Relaxed structures: Fm-3m HoS(100) on Pm-3m TaIr3(100)

1 cell of HoS(100) on 1 of TaIr3(100), with [01-1] along [010]; the film is strained by +0.7% and +0.7% in the plane and +0.1% along its normal. The learned potential PET-MAD placed the film on the substrate, for up to three pairs of terminations. DFT then relaxed up to 6 Å on each side of the interface, with the rest of the substrate held and the rest of the film rigid, and the same atoms of each slab alone.

The interface (5 Ho, 9 Ir, 5 S and 3 Ta atoms), relaxed in r2SCAN+rVV10:
22
Lattice="3.886 0 0 0 3.886 0 0 0 38.4" pbc="T T F"
Ir 0.003 1.944 7.432
Ir 1.947 3.883 7.433
Ta 0.002 0.001 9.219
Ir 1.942 1.941 9.261
Ir 1.943 0 11.233
Ir 0 1.941 11.233
Ir 1.943 1.943 13.154
Ta 0 3.886 13.155
Ir 0 1.943 15.122
Ir 1.943 3.886 15.122
Ir 1.943 1.943 16.945
Ta 0 0 17.13
Ho 1.942 1.945 19.572
S 3.885 0.002 19.832
S 1.942 1.947 22.458
Ho 3.885 0.004 22.556
S 3.885 0.004 25.233
Ho 1.942 1.947 25.233
S 1.941 1.948 27.95
Ho 3.885 0.004 28.017
Ho 1.941 1.948 30.58
S 3.884 0.006 30.884

The slab of Pm-3m TaIr3(100) alone (9 Ir and 3 Ta atoms), relaxed in r2SCAN+rVV10:
12
Lattice="3.886 0 0 0 3.886 0 0 0 23.04" pbc="T T F"
Ir 0.003 1.944 6.724
Ir 1.947 3.883 6.724
Ta 0.002 0.001 8.511
Ir 1.942 1.941 8.553
Ir 1.943 0 10.525
Ir 0 1.941 10.525
Ir 1.943 1.942 12.444
Ta 0 3.885 12.427
Ir 0 1.942 14.418
Ir 1.943 3.885 14.418
Ir 1.943 1.943 16.296
Ta 0.001 3.885 16.27

The strained slab of Fm-3m HoS(100) alone (5 Ho and 5 S atoms), relaxed in r2SCAN+rVV10:
10
Lattice="3.886 0 0 0 3.886 0 0 0 25.6" pbc="T T F"
S 3.884 0.011 7.218
Ho 1.941 1.954 7.565
Ho 3.884 0.01 10.056
S 1.941 1.953 10.135
S 3.884 0.01 12.801
Ho 1.941 1.953 12.801
S 1.941 1.954 15.517
Ho 3.884 0.01 15.585
Ho 1.941 1.954 18.147
S 3.884 0.012 18.452

The interface (5 Ho, 9 Ir, 5 S and 3 Ta atoms), relaxed in r2SCAN+rVV10:
22
Lattice="3.886 0 0 0 3.886 0 0 0 38.4" pbc="T T F"
Ir 1.945 1.939 7.228
Ta 0.005 3.884 7.233
Ir 0.002 1.939 9.111
Ir 1.945 3.885 9.112
Ir 1.942 1.942 11.073
Ta 0.001 3.885 11.119
Ir 0 1.942 13.004
Ir 1.943 3.885 13.004
Ir 1.943 1.942 14.956
Ta 3.886 0 15.062
Ir 0 1.943 16.829
Ir 1.943 3.885 16.829
Ho 1.947 1.934 19.114
S 0.004 3.877 19.456
S 1.948 1.934 22.038
Ho 0.005 3.877 22.128
Ho 1.947 1.934 24.818
S 0.004 3.877 24.818
S 1.947 1.935 27.534
Ho 0.004 3.877 27.602
Ho 1.947 1.936 30.165
S 0.004 3.88 30.469
